Relaxed surfaces of Al4GeC4 (P63mc)

Miller indices refer to the conventional cell with roughly a = 3.3 Å, c = 21.9 Å. A slab's termination, or an adsorbate's site, needn't be the most stable one. Unless it was free, the lattice is the bulk crystal's, which may come from another functional.

A (0001) slab (8 Al, 8 C and 2 Ge atoms), relaxed in r2SCAN with the first 10 atoms held:
18
Lattice="3.3087 0 0 -1.6543 2.8654 0 0 0 34.0951" pbc="T T F"
Al 1.654 0.955 11.884
C 0 0 12.864
Al 0 1.91 13.873
C 0 1.91 15.783
Al 0 0 16.132
Al 0 1.91 17.963
C 0 0 18.3
Ge 0 0 20.276
C 0 1.91 20.937
Al 0 1.91 22.887
Al 1.654 0.955 7.057
C 0 0 7.271
Ge 0 0 9.269
C 1.654 0.955 9.94
C 0 0 23.873
Al 1.654 0.955 24.879
C 1.654 0.955 26.815
Al 0 0 27.047

A (10-10) slab (32 Al, 32 C and 8 Ge atoms), relaxed in r2SCAN:
72
Lattice="3.3087 0 0 0 22.0062 0 0 0 24.4265" pbc="T T F"
C 0 10.6 6.956
Al 0 12.566 6.984
Al 0 8.743 7.219
C 0 15.846 7.203
Al 0 17.706 7.309
Al 1.654 0.243 7.849
C 1.654 2.218 7.83
C 1.654 13.13 7.783
Al 1.654 10.835 7.938
Ge 1.654 15.147 7.893
Ge 1.654 4.086 8.028
C 1.654 7.822 8.093
C 1.654 18.708 8.06
C 0 21.709 8.636
Al 0 1.951 8.813
C 0 4.824 8.812
Al 0 19.742 8.807
Al 0 6.803 8.9
Al 1.654 12.795 9.772
Al 1.654 17.714 9.846
Al 1.654 8.752 9.928
C 1.654 10.665 9.905
C 1.654 15.749 9.929
Al 0 0.015 10.656
C 0 2.179 10.74
Ge 0 4.147 10.804
C 0 7.73 10.849
C 0 13.137 10.774
Ge 0 15.113 10.805
C 0 18.762 10.788
Al 0 11.011 10.855
C 1.654 21.667 11.608
Al 1.654 1.815 11.721
C 1.654 4.81 11.684
Al 1.654 19.729 11.682
Al 1.654 6.78 11.78
Al 0 17.783 12.646
Al 0 8.726 12.745
Al 0 12.818 12.706
C 0 15.813 12.743
C 0 10.664 12.818
Al 1.654 0.008 13.572
Ge 1.654 4.11 13.621
C 1.654 7.759 13.638
Ge 1.654 15.15 13.622
C 1.654 18.733 13.578
C 1.654 2.134 13.653
C 1.654 13.183 13.686
Al 1.654 11.018 13.77
C 0 4.746 14.497
Al 0 19.755 14.499
C 0 21.668 14.521
Al 0 6.711 14.581
Al 0 1.792 14.655
Al 1.654 17.806 15.526
Al 1.654 8.739 15.62
Al 1.654 12.954 15.613
C 1.654 15.827 15.614
C 1.654 10.706 15.791
C 0 18.825 16.334
C 0 7.705 16.367
Ge 0 15.089 16.398
Ge 0 4.144 16.534
Al 0 21.838 16.489
C 0 2.127 16.644
Al 0 11.246 16.578
C 0 13.221 16.596
Al 1.654 6.703 17.117
C 1.654 4.843 17.223
Al 1.654 19.746 17.207
Al 1.654 1.563 17.442
C 1.654 21.603 17.47

A (20-21) slab (64 Al, 64 C and 16 Ge atoms), relaxed in r2SCAN with the first 55 atoms held:
144
Lattice="3.3087 0 0 1.6543 44.1056 0 0 0 25.7048" pbc="T T F"
C 3.309 7.343 10.707
Al 3.309 10.605 10.919
Al 3.309 41.414 11.011
C 3.309 12.768 11.06
C 3.309 43.32 11.135
Ge 3.309 14.74 11.188
Al 1.654 30.372 11.249
Al 1.654 1.39 11.276
C 3.309 18.323 11.422
C 1.654 32.278 11.373
C 1.654 4.357 11.47
Al 1.654 34.454 11.515
Al 1.654 6.304 11.596
Al 3.309 21.584 11.634
C 1.654 37.421 11.708
C 3.309 23.748 11.775
Al 1.654 39.368 11.835
Ge 3.309 25.72 11.903
C 3.309 29.303 12.137
Al 3.309 32.564 12.349
Al 1.654 19.268 12.44
C 3.309 34.728 12.49
C 1.654 21.174 12.565
Ge 3.309 36.7 12.618
Al 3.309 8.226 12.679
Al 1.654 23.35 12.706
C 3.309 10.132 12.803
Al 3.309 12.308 12.944
C 1.654 26.317 12.899
C 3.309 40.283 12.851
Al 1.654 28.264 13.026
C 3.309 15.275 13.138
Al 3.309 43.544 13.064
C 1.654 1.602 13.205
Ge 1.654 3.574 13.333
Al 3.309 17.222 13.264
C 1.654 7.157 13.566
Al 1.654 10.418 13.779
C 1.654 12.582 13.919
Al 1.654 41.228 13.87
Ge 1.654 14.554 14.048
C 1.654 43.134 13.994
Al 3.309 1.204 14.136
Al 3.309 30.186 14.108
C 3.309 32.092 14.232
C 3.309 4.171 14.329
C 1.654 18.137 14.281
Al 3.309 34.267 14.374
Al 3.309 6.118 14.456
Al 1.654 21.398 14.493
C 1.654 23.562 14.634
C 3.309 37.235 14.567
Al 3.309 39.181 14.694
Ge 1.654 25.534 14.763
C 1.654 29.117 14.996
C 3.309 10.483 7.031
Al 3.309 8.609 7.171
Al 3.309 12.444 7.207
Al 1.654 0.002 7.344
C 1.654 2.018 7.421
C 3.309 40.827 7.526
C 3.309 15.705 7.652
Ge 1.654 3.829 7.798
Al 3.309 17.554 7.894
Al 1.654 41.622 7.91
C 1.654 7.62 7.972
Al 1.654 10.655 8.024
C 1.654 12.951 8.05
C 1.654 43.626 8.131
Ge 1.654 14.955 8.289
Al 3.309 1.624 8.394
C 3.309 32.438 8.459
C 3.309 4.575 8.578
Al 3.309 30.561 8.586
Al 3.309 6.545 8.713
C 1.654 18.497 8.715
Al 3.309 34.393 8.651
Al 1.654 21.962 8.796
C 1.654 23.938 8.876
Al 3.309 39.637 9.047
Ge 1.654 25.795 9.146
C 3.309 37.715 9.202
C 1.654 29.563 9.377
Al 1.654 32.62 9.451
C 1.654 34.905 9.499
Al 3.309 19.452 9.563
C 3.309 21.414 9.581
Ge 1.654 36.9 9.734
Al 3.309 23.596 9.841
Al 1.654 8.421 9.866
C 1.654 10.338 9.963
Al 1.654 12.49 10.023
C 3.309 26.507 9.973
Al 3.309 28.486 10.133
C 1.654 40.531 10.133
Al 1.654 43.664 10.161
C 3.309 1.811 10.329
C 1.654 15.42 10.351
Al 1.654 17.379 10.433
Ge 3.309 3.75 10.527
Al 1.654 32.371 15.247
Al 3.309 19.094 15.256
C 3.309 21.008 15.407
C 1.654 34.547 15.36
Ge 1.654 36.514 15.426
Al 1.654 8.052 15.566
Al 3.309 23.152 15.626
C 1.654 40.09 15.635
C 3.309 26.099 15.682
C 1.654 9.996 15.796
Al 1.654 12.184 15.818
Al 3.309 28.053 15.855
Al 1.654 43.226 15.941
C 1.654 15.093 16.062
C 3.309 1.406 16.186
Al 1.654 17.08 16.158
Ge 3.309 3.405 16.258
C 3.309 7.005 16.297
Al 3.309 10.433 16.647
C 3.309 12.404 16.821
Ge 3.309 14.278 16.783
Al 3.309 41.045 16.781
C 3.309 42.932 16.894
Al 1.654 0.782 16.963
C 1.654 4.091 16.983
Al 1.654 5.958 16.986
C 3.309 18.048 17.028
Al 1.654 29.997 17.003
C 1.654 31.951 17.247
Al 1.654 34.176 17.26
Al 3.309 21.076 17.371
Al 1.654 39.066 17.424
C 1.654 37.068 17.454
C 3.309 23.348 17.642
Ge 3.309 25.368 17.667
C 3.309 28.934 17.706
Al 1.654 18.931 17.951
Al 3.309 32.417 18.087
Ge 3.309 36.272 18.212
C 1.654 20.771 18.332
C 3.309 34.386 18.251
Al 1.654 22.741 18.414
C 1.654 26.025 18.4
Al 1.654 27.889 18.396

A (21-30) slab (80 Al, 80 C and 20 Ge atoms), relaxed in r2SCAN:
180
Lattice="8.7539 0 0 0 22.0062 0 0 0 24.3892" pbc="T T F"
C 0.737 10.684 6.841
Al 0.65 12.682 6.876
C 0.707 15.832 7.105
Al 2.494 0.172 7.238
C 2.549 2.169 7.174
Al 0.813 8.794 7.187
C 2.514 13.139 7.276
Al 0.832 17.707 7.317
Al 2.54 11.137 7.365
Ge 2.599 4.023 7.515
C 4.349 21.707 7.485
Al 4.421 1.714 7.578
C 2.401 7.768 7.601
Ge 2.328 15.001 7.561
C 2.446 18.777 7.592
C 4.27 4.857 7.715
Al 4.059 19.802 7.739
Al 3.992 6.727 7.855
C 6.276 10.67 7.996
Al 6.277 12.649 8.046
Al 6.394 8.809 8.248
C 6.347 15.84 8.212
C 8.077 2.165 8.338
Al 8.196 10.94 8.342
C 8.123 13.143 8.256
Al 6.459 17.693 8.334
Al 8.079 0.197 8.384
Ge 8.141 15.154 8.376
Ge 8.121 4.008 8.59
C 8.156 7.868 8.551
C 8.199 18.678 8.58
C 1.165 21.721 8.564
Al 1.243 1.89 8.66
C 1.16 4.765 8.707
Al 1.165 6.763 8.778
Al 1.196 19.76 8.767
C 3.172 10.695 9.137
Al 3.137 17.726 9.125
Al 3.071 8.776 9.161
Al 3.176 12.837 9.153
C 3.213 15.752 9.189
C 4.974 2.172 9.373
Ge 4.945 4.166 9.413
C 5.056 13.151 9.446
Al 4.952 21.947 9.376
C 5.016 7.749 9.469
Al 5.049 10.953 9.502
Ge 5.095 15.143 9.484
C 5.034 18.786 9.453
C 6.842 21.677 9.74
Al 6.803 1.841 9.838
C 6.822 4.808 9.796
Al 6.904 6.778 9.81
Al 6.949 19.744 9.809
C 0.034 10.692 10.22
Al 0.003 12.82 10.166
Al 0.026 8.77 10.274
C 0.057 15.734 10.279
Al 0.051 17.701 10.267
Al 1.83 0.017 10.475
C 1.852 2.16 10.501
Ge 1.86 4.135 10.584
C 1.869 7.743 10.648
Al 1.903 11.031 10.61
C 1.896 13.151 10.595
Ge 1.908 15.123 10.632
C 1.895 18.736 10.635
C 3.709 21.652 10.847
Al 3.74 1.805 10.872
C 3.725 4.798 10.901
Al 3.723 6.773 10.939
Al 3.736 19.716 10.911
Al 5.638 8.719 11.319
C 5.661 10.643 11.342
Al 5.66 12.807 11.286
C 5.669 15.796 11.347
Al 5.656 17.762 11.287
C 7.467 2.16 11.637
Ge 7.458 4.14 11.649
Al 7.471 21.995 11.604
C 7.487 7.733 11.688
Al 7.55 11.003 11.696
C 7.533 13.147 11.679
Ge 7.546 15.134 11.685
C 7.504 18.745 11.682
C 0.599 21.658 11.942
Al 0.604 1.812 11.973
C 0.571 4.802 11.962
Al 0.62 6.775 12.019
Al 0.652 19.721 11.996
Al 2.474 8.718 12.393
C 2.528 10.655 12.447
Al 2.522 12.815 12.416
C 2.555 15.805 12.427
Al 2.507 17.778 12.37
Al 4.33 0 12.693
C 4.347 2.144 12.71
Ge 4.335 4.13 12.704
C 4.376 7.741 12.708
Ge 4.422 15.143 12.74
C 4.394 18.736 12.701
Al 4.409 10.992 12.786
C 4.413 13.163 12.752
C 6.212 4.792 13.042
C 6.219 21.646 13.047
Al 6.221 1.804 13.104
Al 6.224 6.759 13.102
Al 6.242 19.722 13.07
Al 8.157 17.776 13.45
Al 8.144 8.713 13.479
C 8.171 10.649 13.542
Al 8.141 12.809 13.517
C 8.156 15.801 13.488
C 1.258 18.746 13.741
Al 1.223 0.028 13.779
C 1.231 2.148 13.794
Ge 1.219 4.119 13.757
C 1.231 7.733 13.754
Ge 1.266 15.138 13.806
Al 1.296 11.02 13.914
C 1.274 13.163 13.888
C 3.069 4.731 14.11
Al 3.076 6.698 14.122
Al 3.1 19.773 14.115
Al 3.124 1.817 14.223
C 3.092 21.695 14.169
Al 4.931 8.741 14.58
C 5.038 10.674 14.649
Al 5.077 12.844 14.551
C 5.058 15.811 14.593
Al 4.977 17.782 14.58
C 6.824 2.148 14.943
Ge 6.785 4.139 14.905
C 6.846 7.783 14.936
C 6.864 18.752 14.92
Al 6.831 21.956 14.887
Al 6.928 10.944 15.014
C 6.907 13.175 15.016
Ge 6.935 15.169 14.976
Al 8.705 1.833 15.236
C 8.668 4.749 15.2
Al 0.055 19.779 15.228
Al 8.743 6.723 15.264
C 8.708 21.698 15.252
Al 1.93 8.757 15.622
Al 1.961 17.766 15.611
Al 1.883 12.893 15.729
C 1.967 15.769 15.682
C 3.681 7.674 15.81
C 1.961 10.718 15.826
Ge 3.759 15.011 15.799
C 3.724 18.871 15.838
Ge 3.739 4.151 16.013
Al 3.802 11.2 16.005
Al 3.685 21.943 16.047
C 3.757 2.14 16.134
Al 5.421 6.69 16.055
C 3.803 13.168 16.051
Al 5.486 19.812 16.141
C 5.533 4.837 16.177
Al 5.603 1.646 16.343
C 5.604 21.673 16.393
Al 7.888 17.73 16.534
Al 7.821 8.799 16.65
C 7.611 15.86 16.674
Ge 0.799 3.998 16.828
C 0.68 7.774 16.797
Al 7.459 12.717 16.811
C 0.725 18.772 16.788
C 7.531 10.704 16.904
Ge 0.527 15.026 16.874
Al 0.586 0.134 17.024
C 0.612 2.136 17.113
Al 2.295 6.704 17.072
Al 0.633 11.175 17.152
C 0.577 13.172 17.215
Al 2.314 19.797 17.202
C 2.42 4.828 17.284
Al 2.476 1.679 17.513
C 2.39 21.687 17.548
